Relaxed structures from a DFT study of gaseous PN; name: phosphorus mononitride

They can include metastable forms and fragments. An ion may have rearranged or come apart. Learned potentials proposed many of the starting structures.

The neutral form of the molecule with SMILES P#N (1 N and 1 P atoms, singlet), relaxed in ωB97X-D3(BJ):
2
pbc="F F F"
P 0.728 0.109 -0.032
N -0.728 -0.109 0.032

The cation of the molecule with SMILES P#N (1 N and 1 P atoms, charge +1, doublet), relaxed in ωB97X-D3(BJ):
2
pbc="F F F"
P 0.725 0.109 -0.037
N -0.725 -0.109 0.037

The anion of the molecule with SMILES P#N (1 N and 1 P atoms, charge -1, doublet), relaxed in ωB97X-D3(BJ):
2
pbc="F F F"
P 0.753 0.118 -0.07
N -0.753 -0.118 0.07
